Relaxed structures from a DFT study of Ge on C's site at the intrinsic stacking fault on (111) in SiC (F-43m)

They can include metastable forms, forms that only their symmetry keeps from distorting, and reference structures, such as a clean host or a free molecule. Many lattices were held, and may come from another functional. Learned potentials proposed many of the starting structures, and made any amorphous part.

A periodic cell with the fault and a point defect at one site (131 C, 1 Ge and 132 Si atoms), relaxed in r2SCAN:
264
Lattice="9.2362 -5.3325 0 0 10.6651 0 0 0 27.6685" pbc="T T T"
Si 4.62 -2.667 0.002
Si 7.7 -2.668 0.007
Si 0.001 0 0.003
Si 3.079 0 0.003
Si 6.159 -0.001 0.002
Si 1.54 2.666 0.003
Si 4.616 2.664 0.007
Si 7.696 2.665 0.002
Si 0.001 5.334 0.002
Si 3.079 5.334 0.002
Si 6.157 5.331 0.002
Si 1.54 8.001 0.007
C 4.619 -2.667 1.886
C 7.699 -2.667 1.889
C 0.001 0 1.887
C 3.079 0 1.887
C 6.159 0 1.886
C 1.54 2.666 1.887
C 4.617 2.665 1.889
C 7.697 2.666 1.886
C 0 5.333 1.886
C 3.08 5.333 1.886
C 6.158 5.332 1.886
C 1.54 8 1.889
Si 6.158 -3.556 2.512
Si 1.54 -0.888 2.513
Si 4.619 -0.889 2.511
Si 7.698 -0.889 2.511
Si 0.001 1.777 2.513
Si 3.079 1.777 2.513
Si 6.158 1.777 2.512
Si 1.54 4.444 2.511
Si 4.618 4.443 2.512
Si 7.697 4.443 2.511
Si 0 7.11 2.512
Si 3.079 7.11 2.512
C 6.158 -3.556 4.395
C 1.54 -0.888 4.396
C 4.619 -0.889 4.395
C 7.697 -0.889 4.395
C 0.001 1.777 4.396
C 3.079 1.777 4.396
C 6.158 1.777 4.395
C 1.54 4.444 4.394
C 4.618 4.443 4.395
C 7.697 4.443 4.395
C 0 7.11 4.395
C 3.079 7.11 4.395
Si 7.697 -4.444 5.02
Si 3.079 -1.778 5.02
Si 6.158 -1.778 5.019
Si 1.54 0.888 5.021
Si 4.618 0.888 5.02
Si 7.697 0.888 5.019
Si 0 3.555 5.02
Si 3.079 3.555 5.02
Si 6.158 3.555 5.019
Si 1.54 6.221 5.019
Si 4.618 6.221 5.019
Si 0 8.887 5.02
C 7.697 -4.444 6.903
C 3.079 -1.778 6.903
C 6.158 -1.778 6.903
C 1.539 0.888 6.904
C 4.618 0.888 6.903
C 7.697 0.888 6.902
C 0 3.555 6.903
C 3.079 3.555 6.903
C 6.157 3.555 6.903
C 1.539 6.221 6.903
C 4.618 6.221 6.902
C 0 8.887 6.903
Si 4.618 -2.667 7.527
Si 7.697 -2.667 7.528
Si 0 0 7.528
Si 3.079 0 7.528
Si 6.158 0 7.527
Si 1.539 2.666 7.528
Si 4.618 2.666 7.528
Si 7.697 2.666 7.527
Si 0 5.332 7.527
Si 3.079 5.332 7.527
Si 6.157 5.332 7.527
Si 1.539 7.998 7.528
C 7.696 -2.666 9.411
C 0 0 9.412
C 3.078 0 9.412
C 6.157 0 9.41
C 9.235 -0.001 9.41
C 1.539 2.666 9.412
C 4.618 2.666 9.411
C 7.697 2.665 9.41
C 3.079 5.332 9.41
C 6.157 5.333 9.409
C 1.539 7.998 9.411
C 4.617 7.998 9.41
Si 6.156 -3.555 10.035
Si 4.619 -0.89 10.033
Si 7.695 -0.888 10.035
Si -0.001 1.777 10.036
Si 3.079 1.777 10.036
Si 6.158 1.778 10.035
Si 1.539 4.445 10.033
Si 4.619 4.444 10.035
Si 7.695 4.443 10.033
Si 0 7.108 10.035
Si 3.078 7.108 10.035
Si 1.539 9.775 10.036
C 9.234 -3.555 11.919
C 4.62 -0.891 11.914
C 7.694 -0.888 11.918
C 3.079 1.778 11.919
C 6.159 1.778 11.918
C 9.235 1.775 11.918
C 1.538 4.446 11.914
C 4.619 4.445 11.918
C 7.693 4.442 11.914
C 3.078 7.107 11.918
C 6.154 7.111 11.918
C 1.539 9.774 11.919
Si 9.235 -1.772 12.542
Si 1.538 0.888 12.546
Si 4.623 0.885 12.542
Si 3.078 3.561 12.542
Si 9.23 3.551 12.542
Si 7.69 6.218 12.542
Si 3.083 8.884 12.542
Si 6.157 -1.778 12.551
Si 7.696 0.888 12.552
Si 6.156 3.554 12.551
Si 1.539 6.222 12.551
Si 4.617 6.221 12.552
C 6.158 -1.779 14.443
C 9.234 -1.765 14.426
C 1.539 0.888 14.438
C 4.629 0.883 14.426
C 7.696 0.888 14.443
C 9.225 3.547 14.426
C 3.08 3.567 14.426
C 6.156 3.554 14.443
C 1.539 6.222 14.443
C 4.617 6.221 14.443
C 7.684 6.216 14.426
C 3.088 8.879 14.426
Si 9.21 -3.541 15.031
Si 3.104 1.792 15.03
Si 1.539 9.746 15.03
Si 4.618 -0.89 15.07
Si 7.695 -0.887 15.074
Si 6.16 1.777 15.074
Si 9.234 1.774 15.074
Si 1.539 4.444 15.07
Si 4.619 4.446 15.074
Si 7.695 4.443 15.07
Si 3.079 7.107 15.074
Si 6.154 7.109 15.074
C 9.197 -3.533 16.901
C 3.118 1.8 16.901
C 1.539 9.731 16.901
C 4.619 -0.89 16.966
C 7.695 -0.887 16.967
C 6.16 1.777 16.967
C 9.234 1.774 16.967
C 1.539 4.445 16.966
C 4.619 4.446 16.967
C 7.695 4.443 16.966
C 3.08 7.107 16.967
C 6.154 7.11 16.967
Si 1.539 0.888 17.316
Si 6.16 -1.78 17.599
Si 9.235 -1.771 17.594
Si 4.624 0.885 17.594
Si 7.696 0.888 17.598
Si 3.079 3.561 17.594
Si 6.154 3.553 17.599
Si 9.23 3.551 17.594
Si 1.539 6.224 17.599
Si 4.617 6.221 17.598
Si 7.69 6.218 17.594
Si 3.084 8.883 17.594
C 6.165 -1.782 19.489
C 9.202 -1.71 19.49
Ge 1.54 0.888 19.483
C 4.695 0.885 19.49
C 7.697 0.888 19.487
C 9.195 3.49 19.49
C 3.114 3.622 19.49
C 6.15 3.55 19.489
C 1.539 6.229 19.488
C 4.618 6.22 19.487
C 7.621 6.217 19.49
C 3.12 8.823 19.49
Si 7.698 -2.667 20.123
Si 6.199 -0.01 20.12
Si 9.224 0.039 20.121
Si 7.669 2.635 20.12
Si 4.617 2.665 20.123
Si 6.117 5.323 20.121
Si 3.091 5.372 20.12
Si 1.539 7.999 20.123
Si 4.646 7.967 20.12
Si 3.301 -0.128 20.215
Si 1.54 2.92 20.215
Si 9.016 5.205 20.215
C 4.63 -2.671 22.016
C 7.701 -2.669 22.011
C 6.167 -0.008 22.016
C 4.615 2.664 22.011
C 7.686 2.662 22.016
C 0.002 5.344 22.016
C 3.077 5.344 22.016
C 6.149 5.325 22.016
C 1.54 8.003 22.011
C 3.122 -0.025 22.08
C 1.54 2.715 22.079
C 9.194 5.308 22.079
Si 9.233 -3.553 22.65
Si 7.706 -0.89 22.643
Si 3.083 1.779 22.65
Si 6.153 1.77 22.643
Si 9.233 1.785 22.643
Si 4.61 4.443 22.643
Si 3.083 7.117 22.643
Si 6.163 7.103 22.643
Si 1.54 9.772 22.65
Si 4.647 -0.906 22.683
Si 7.669 4.427 22.683
Si 1.54 4.476 22.683
C 6.162 -3.558 24.531
C 1.54 -0.89 24.537
C 7.702 -0.891 24.531
C 0 1.777 24.537
C 3.08 1.778 24.536
C 6.154 1.774 24.531
C 4.614 4.442 24.531
C 0 7.114 24.531
C 3.08 7.115 24.531
C 4.635 -0.899 24.557
C 7.681 4.434 24.557
C 1.54 4.462 24.557
Si 3.082 -1.777 25.164
Si 6.169 -1.784 25.169
Si 1.54 0.888 25.16
Si 4.62 0.885 25.164
Si 7.697 0.888 25.156
Si 6.148 3.549 25.169
Si 0.003 3.557 25.164
Si 3.077 3.557 25.164
Si 9.234 3.555 25.164
Si 1.54 6.233 25.169
Si 4.619 6.221 25.156
Si 7.697 6.218 25.164
C 7.698 -4.445 27.047
C 3.08 -1.778 27.048
C 1.54 0.888 27.045
C 4.619 0.888 27.047
C 7.698 0.889 27.042
C 0.001 3.555 27.047
C 3.079 3.555 27.048
C 4.619 6.221 27.042
C 0 8.887 27.048
C 6.164 -1.781 27.051
C 6.153 3.551 27.051
C 1.54 6.227 27.05

A periodic cell with the fault and a point defect at one site (131 C, 1 Ge and 132 Si atoms), relaxed in r2SCAN:
264
Lattice="9.2362 -5.3325 0 0 10.6651 0 0 0 27.6685" pbc="T T T"
Si 7.698 -2.666 -0.002
Si 4.618 2.667 -0.002
Si 1.54 8 -0.002
Si 3.302 -0.128 0.089
Si 1.54 2.923 0.089
Si 9.015 5.205 0.089
C 4.629 -2.67 1.89
C 7.7 -2.668 1.886
C 6.167 -0.007 1.89
C 4.615 2.664 1.886
C 7.686 2.662 1.89
C 0.002 5.344 1.89
C 3.077 5.344 1.89
C 6.149 5.326 1.89
C 1.54 8.003 1.886
C 3.121 -0.024 1.954
C 1.539 2.715 1.954
C 9.194 5.308 1.954
Si 9.232 -3.553 2.524
Si 7.705 -0.889 2.518
Si 3.083 1.78 2.524
Si 6.153 1.771 2.518
Si 9.233 1.785 2.518
Si 4.61 4.444 2.518
Si 3.083 7.118 2.518
Si 6.162 7.103 2.518
Si 1.539 9.772 2.524
Si 4.647 -0.905 2.557
Si 7.669 4.428 2.557
Si 1.54 4.477 2.557
C 1.54 -0.89 4.411
C 4.634 -0.898 4.431
C 7.701 -0.891 4.405
C -0.001 1.778 4.411
C 3.079 1.778 4.411
C 6.154 1.774 4.405
C 4.614 4.442 4.405
C 7.681 4.434 4.431
C 1.539 4.462 4.431
C -0.001 7.115 4.405
C 3.08 7.115 4.405
C 6.161 7.107 4.405
Si 3.082 -1.777 5.038
Si 6.168 -1.784 5.043
Si 1.539 0.889 5.034
Si 4.619 0.886 5.038
Si 7.697 0.889 5.03
Si 6.147 3.549 5.043
Si 0.002 3.557 5.038
Si 3.077 3.557 5.038
Si 9.234 3.555 5.038
Si 1.539 6.233 5.043
Si 4.618 6.221 5.03
Si 7.696 6.218 5.038
C 7.697 -4.445 6.921
C 3.079 -1.778 6.921
C 6.163 -1.781 6.924
C 1.539 0.889 6.919
C 4.618 0.888 6.921
C 7.697 0.888 6.916
C 0 3.555 6.921
C 3.078 3.555 6.921
C 6.152 3.551 6.924
C 1.539 6.227 6.924
C 4.618 6.221 6.916
C 0 8.887 6.921
Si 4.619 -2.667 7.544
Si 7.699 -2.668 7.549
Si 0 0 7.545
Si 3.079 0 7.545
Si 6.159 -0.001 7.544
Si 1.539 2.666 7.545
Si 4.616 2.665 7.549
Si 7.695 2.665 7.544
Si 0 5.334 7.544
Si 3.078 5.334 7.544
Si 6.156 5.331 7.544
Si 1.539 8.001 7.549
C 4.618 -2.667 9.428
C 7.698 -2.667 9.431
C 0 0 9.429
C 3.079 0 9.429
C 6.158 -0.001 9.428
C 1.539 2.666 9.429
C 4.617 2.665 9.431
C 7.696 2.665 9.428
C 0 5.333 9.428
C 3.079 5.333 9.428
C 6.157 5.332 9.428
C 1.539 8 9.431
Si 6.158 -3.556 10.053
Si 1.539 -0.888 10.054
Si 4.618 -0.889 10.052
Si 7.697 -0.889 10.053
Si 0 1.777 10.054
Si 3.078 1.777 10.054
Si 6.157 1.777 10.053
Si 1.539 4.444 10.052
Si 4.617 4.443 10.053
Si 7.696 4.443 10.052
Si 0 7.11 10.053
Si 3.079 7.11 10.053
C 6.157 -3.556 11.935
C 1.539 -0.888 11.936
C 4.618 -0.889 11.935
C 7.697 -0.889 11.936
C 0 1.777 11.936
C 3.078 1.777 11.936
C 6.157 1.777 11.935
C 1.539 4.444 11.935
C 4.618 4.444 11.935
C 7.696 4.443 11.935
C 0 7.11 11.936
C 3.079 7.11 11.935
Si 7.697 -4.444 12.565
Si 3.078 -1.778 12.565
Si 6.157 -1.778 12.565
Si 1.539 0.889 12.566
Si 4.618 0.889 12.565
Si 7.697 0.888 12.565
Si 0 3.555 12.565
Si 3.079 3.555 12.565
Si 6.157 3.555 12.565
Si 1.539 6.221 12.565
Si 4.618 6.221 12.565
Si 0 8.887 12.565
C 7.696 -4.443 14.452
C 3.078 -1.778 14.452
C 6.157 -1.777 14.452
C 1.539 0.889 14.453
C 4.618 0.889 14.452
C 7.696 0.889 14.452
C -0.001 3.555 14.452
C 3.079 3.555 14.452
C 6.157 3.555 14.452
C 1.539 6.221 14.452
C 4.618 6.221 14.452
C 0 8.887 14.452
Si 6.157 -3.555 15.081
Si 1.539 -0.889 15.081
Si 4.617 -0.888 15.08
Si 7.696 -0.888 15.081
Si -0.001 1.778 15.08
Si 3.079 1.778 15.081
Si 6.158 1.778 15.081
Si 1.539 4.443 15.079
Si 4.618 4.444 15.081
Si 7.697 4.444 15.08
Si -0.001 7.11 15.081
Si 3.079 7.11 15.081
C 6.156 -3.554 16.969
C 1.539 -0.889 16.968
C 4.617 -0.888 16.966
C 7.696 -0.888 16.969
C -0.001 1.778 16.968
C 3.079 1.778 16.968
C 6.158 1.779 16.969
C 1.539 4.443 16.966
C 4.619 4.445 16.969
C 7.698 4.445 16.966
C 0 7.109 16.969
C 3.078 7.109 16.969
Si 7.696 -4.443 17.591
Si 3.079 -1.778 17.591
Si 6.154 -1.775 17.591
Si 1.539 0.889 17.591
Si 4.619 0.889 17.591
Si 7.697 0.889 17.595
Si -0.001 3.556 17.591
Si 3.079 3.556 17.591
Si 6.16 3.557 17.591
Si 1.539 6.218 17.591
Si 4.618 6.222 17.595
Si 0 8.887 17.591
C 7.695 -4.441 19.473
C 6.151 -1.773 19.472
C 9.234 -1.776 19.473
C 1.539 0.89 19.473
C 4.619 0.891 19.473
C 7.697 0.89 19.48
C 3.081 3.556 19.473
C 6.164 3.56 19.472
C 1.539 6.214 19.472
C 4.618 6.222 19.48
C 0.001 8.886 19.473
C 3.078 8.886 19.473
Si 9.235 -5.333 20.096
Si 4.616 -2.665 20.105
Si 7.688 -2.66 20.091
Si 3.08 0 20.096
Si 6.156 0.002 20.105
Si 1.539 2.669 20.096
Si 4.627 2.672 20.091
Si 7.699 2.668 20.105
Si -0.001 5.331 20.105
Si 3.079 5.331 20.105
Si 6.159 5.335 20.105
Si 1.539 7.99 20.091
C 9.235 -5.332 21.979
C 4.614 -2.665 21.992
C 7.679 -2.655 21.967
C 3.08 0 21.979
C 6.155 0.004 21.992
C 9.235 -0.003 21.992
C 1.539 2.669 21.979
C 4.636 2.678 21.967
C 7.701 2.668 21.992
C 3.08 5.329 21.992
C 6.16 5.337 21.992
C 1.539 7.979 21.967
Si 6.154 -3.551 22.617
Si 9.211 -3.54 22.576
Si 4.616 -0.887 22.619
Si 7.692 -0.886 22.617
Si 3.104 1.793 22.576
Si 6.161 1.782 22.618
Si 1.539 4.443 22.619
Si 4.623 4.446 22.617
Si 7.699 4.446 22.619
Si 0.001 7.106 22.617
Si 3.078 7.106 22.617
Si 1.539 9.748 22.576
C 9.196 -3.531 24.441
C 3.119 1.802 24.441
C 1.54 9.731 24.441
C 6.154 -3.551 24.507
C 4.618 -0.888 24.51
C 7.693 -0.886 24.507
C 6.161 1.781 24.507
C 1.539 4.444 24.51
C 4.622 4.446 24.507
C 7.697 4.445 24.51
C 0.001 7.106 24.507
C 3.078 7.106 24.507
Si 1.539 0.89 24.862
Si 6.158 -1.777 25.142
Si 9.234 -1.77 25.135
Si 4.625 0.888 25.135
Si 7.697 0.89 25.139
Si 3.081 3.563 25.135
Si 6.157 3.555 25.142
Si 9.231 3.551 25.135
Si 1.539 6.223 25.142
Si 4.618 6.222 25.139
Si 7.69 6.22 25.135
Si 3.084 8.883 25.135
C 6.165 -1.781 27.033
C 9.201 -1.709 27.033
Ge 1.54 0.889 27.028
C 4.695 0.887 27.033
C 7.697 0.889 27.03
C 9.196 3.491 27.033
C 3.114 3.623 27.033
C 6.151 3.552 27.033
C 1.54 6.23 27.033
C 4.619 6.222 27.03
C 7.621 6.219 27.033
C 3.12 8.823 27.033
Si 6.199 -0.008 27.664
Si 9.224 0.04 27.664
Si 7.669 2.636 27.663
Si 6.117 5.324 27.664
Si 3.092 5.373 27.663
Si 4.646 7.968 27.663

A periodic cell with the fault and a point defect at one site (131 C, 1 Ge and 132 Si atoms), relaxed in r2SCAN:
264
Lattice="9.2362 -5.3325 0 0 10.6651 0 0 0 27.6685" pbc="T T T"
C 4.626 -2.67 1.879
C 7.661 -2.599 1.879
Ge 0 0 1.874
C 3.156 -0.003 1.879
C 6.158 0 1.875
C 7.656 2.601 1.879
C 1.576 2.734 1.879
C 4.611 2.662 1.879
C 0 5.341 1.879
C 3.079 5.333 1.875
C 6.081 5.329 1.879
C 1.581 7.934 1.879
Si 6.158 -3.556 2.512
Si 4.659 -0.898 2.509
Si 7.684 -0.849 2.509
Si 6.13 1.746 2.509
Si 3.079 1.777 2.512
Si 4.577 4.435 2.509
Si 1.553 4.484 2.509
Si 0.001 7.111 2.512
Si 3.107 7.079 2.509
Si 1.762 -1.017 2.603
Si 0.001 2.034 2.603
Si 7.475 4.315 2.603
C 6.162 -3.557 4.4
C 4.628 -0.896 4.404
C 7.699 -0.877 4.404
C 3.076 1.775 4.4
C 6.147 1.773 4.404
C 4.609 4.436 4.404
C 1.538 4.455 4.404
C 0.001 7.114 4.4
C 3.09 7.106 4.404
C 1.582 -0.913 4.467
C 0.001 1.826 4.468
C 7.655 4.419 4.468
Si 7.694 -4.442 5.038
Si 6.167 -1.778 5.032
Si 1.544 0.891 5.038
Si 4.614 0.881 5.032
Si 7.694 0.896 5.032
Si 3.071 3.554 5.032
Si 1.544 6.229 5.032
Si 4.623 6.214 5.032
Si 0.001 8.883 5.038
Si 3.108 -1.794 5.071
Si 6.13 3.538 5.072
Si 0.001 3.587 5.071
C 7.697 -4.444 6.924
C 3.096 -1.787 6.945
C 6.163 -1.78 6.919
C 1.541 0.889 6.924
C 4.615 0.885 6.919
C 7.697 0.893 6.919
C 6.142 3.545 6.945
C 0.001 3.574 6.945
C 3.075 3.553 6.919
C 1.541 6.226 6.919
C 4.623 6.218 6.919
C 0.001 8.887 6.925
Si 0.001 0 7.548
Si 6.158 0 7.544
Si 3.079 5.332 7.544
Si 4.629 -2.673 7.557
Si 7.7 -2.664 7.552
Si 3.08 -0.003 7.552
Si 1.538 2.668 7.552
Si 4.608 2.66 7.557
Si 7.695 2.667 7.552
Si 0.001 5.345 7.557
Si 6.157 5.329 7.552
Si 1.543 7.999 7.552
C 4.625 -2.67 9.438
C 7.698 -2.666 9.435
C 0.001 -0.001 9.432
C 3.08 -0.001 9.435
C 6.158 -0.001 9.429
C 1.54 2.666 9.435
C 4.613 2.662 9.438
C 7.697 2.666 9.435
C 0.001 5.339 9.438
C 3.08 5.332 9.429
C 6.158 5.332 9.435
C 1.541 7.998 9.435
Si 6.161 -3.557 10.062
Si 1.54 -0.889 10.058
Si 4.62 -0.89 10.057
Si 7.698 -0.888 10.057
Si 0.001 1.777 10.058
Si 3.077 1.775 10.062
Si 6.157 1.776 10.057
Si 1.54 4.445 10.057
Si 4.618 4.442 10.057
Si 7.698 4.443 10.058
Si 0.001 7.113 10.062
Si 3.081 7.109 10.057
C 6.159 -3.556 11.943
C 1.54 -0.889 11.941
C 4.619 -0.889 11.94
C 7.697 -0.889 11.94
C 0.001 1.777 11.941
C 3.078 1.776 11.943
C 6.158 1.776 11.94
C 1.54 4.444 11.94
C 4.618 4.443 11.94
C 7.698 4.443 11.941
C 0.001 7.111 11.943
C 3.08 7.109 11.94
Si 7.698 -4.445 12.571
Si 3.08 -1.778 12.569
Si 6.159 -1.778 12.57
Si 1.54 0.888 12.571
Si 4.619 0.888 12.57
Si 7.698 0.888 12.57
Si 0.001 3.555 12.569
Si 3.079 3.554 12.57
Si 6.158 3.554 12.569
Si 1.54 6.221 12.57
Si 4.619 6.22 12.57
Si 0.001 8.887 12.571
C 7.698 -4.444 14.458
C 3.079 -1.778 14.457
C 6.158 -1.778 14.458
C 1.54 0.888 14.458
C 4.619 0.888 14.458
C 7.698 0.888 14.458
C 0.001 3.554 14.457
C 3.08 3.555 14.458
C 6.158 3.554 14.457
C 1.54 6.221 14.458
C 4.619 6.221 14.458
C 0.001 8.887 14.458
Si 6.158 -3.556 15.086
Si 1.54 -0.889 15.086
Si 4.619 -0.889 15.086
Si 7.698 -0.889 15.086
Si 0.001 1.777 15.086
Si 3.08 1.777 15.086
Si 6.158 1.777 15.086
Si 1.54 4.443 15.086
Si 4.619 4.443 15.086
Si 7.698 4.443 15.086
Si 0.001 7.109 15.086
Si 3.079 7.109 15.086
C 6.158 -3.555 16.974
C 1.54 -0.889 16.974
C 4.619 -0.889 16.974
C 7.697 -0.889 16.974
C 0.001 1.777 16.974
C 3.08 1.777 16.974
C 6.159 1.777 16.974
C 1.54 4.443 16.974
C 4.619 4.444 16.974
C 7.698 4.444 16.973
C 0.001 7.109 16.974
C 3.079 7.11 16.974
Si 7.697 -4.444 17.597
Si 3.079 -1.778 17.597
Si 6.158 -1.777 17.598
Si 1.54 0.888 17.597
Si 4.619 0.889 17.598
Si 7.697 0.888 17.598
Si 0.001 3.554 17.597
Si 3.08 3.555 17.598
Si 6.159 3.555 17.597
Si 1.54 6.22 17.598
Si 4.618 6.221 17.598
Si 0.001 8.887 17.597
C 7.697 -4.444 19.48
C 3.078 -1.777 19.478
C 6.157 -1.777 19.481
C 1.54 0.889 19.48
C 4.62 0.889 19.481
C 7.697 0.887 19.481
C 0.001 3.553 19.478
C 3.08 3.555 19.481
C 6.16 3.556 19.478
C 1.54 6.22 19.481
C 4.618 6.222 19.481
C 0.001 8.887 19.48
Si 4.616 -2.665 20.104
Si 7.697 -2.666 20.104
Si 0.001 0 20.105
Si 3.08 0 20.105
Si 6.158 0 20.109
Si 1.541 2.666 20.105
Si 4.622 2.668 20.104
Si 7.697 2.665 20.104
Si 0.001 5.329 20.104
Si 3.079 5.332 20.109
Si 6.157 5.333 20.104
Si 1.54 7.998 20.104
C 4.612 -2.663 21.986
C 7.695 -2.666 21.988
C 0.001 0 21.988
C 3.081 0.002 21.988
C 6.158 0 21.995
C 1.542 2.666 21.988
C 4.625 2.67 21.986
C 7.698 2.664 21.988
C 0 5.325 21.986
C 3.079 5.332 21.994
C 6.157 5.334 21.988
C 1.539 7.997 21.988
Si 6.149 -3.55 22.605
Si 1.542 -0.89 22.61
Si 4.617 -0.887 22.619
Si 7.697 -0.891 22.619
Si 0 1.779 22.61
Si 3.088 1.782 22.605
Si 6.16 1.778 22.619
Si 1.54 4.442 22.619
Si 4.62 4.445 22.619
Si 7.696 4.443 22.61
Si 0 7.1 22.605
Si 3.077 7.111 22.619
C 6.14 -3.545 24.481
C 1.541 -0.89 24.494
C 4.616 -0.886 24.507
C 7.696 -0.892 24.507
C 0 1.779 24.494
C 3.097 1.788 24.481
C 6.162 1.778 24.506
C 1.541 4.44 24.506
C 4.621 4.447 24.507
C 7.696 4.443 24.493
C 0 7.09 24.481
C 3.075 7.111 24.506
Si 7.672 -4.429 25.091
Si 3.077 -1.777 25.134
Si 6.153 -1.776 25.132
Si 1.565 0.903 25.091
Si 4.622 0.892 25.132
Si 7.698 0.884 25.132
Si 0 3.553 25.134
Si 3.084 3.556 25.132
Si 6.16 3.556 25.134
Si 1.538 6.217 25.132
Si 4.615 6.225 25.132
Si 0 8.859 25.091
C 7.657 -4.421 26.956
C 3.079 -1.777 27.025
C 6.153 -1.776 27.022
C 1.58 0.912 26.956
C 4.622 0.892 27.022
C 7.698 0.884 27.022
C 0 3.555 27.025
C 3.083 3.557 27.022
C 6.158 3.555 27.025
C 1.539 6.216 27.022
C 4.615 6.224 27.022
C 0 8.841 26.955
Si 0 0 27.377
Si 7.695 -2.659 27.65
Si 3.086 -0.002 27.65
Si 1.542 2.673 27.65
Si 7.692 2.661 27.65
Si 6.151 5.331 27.65
Si 1.545 7.993 27.65
Si 4.619 -2.667 27.657
Si 6.158 0 27.653
Si 4.618 2.666 27.657
Si 0 5.333 27.657
Si 3.079 5.333 27.653
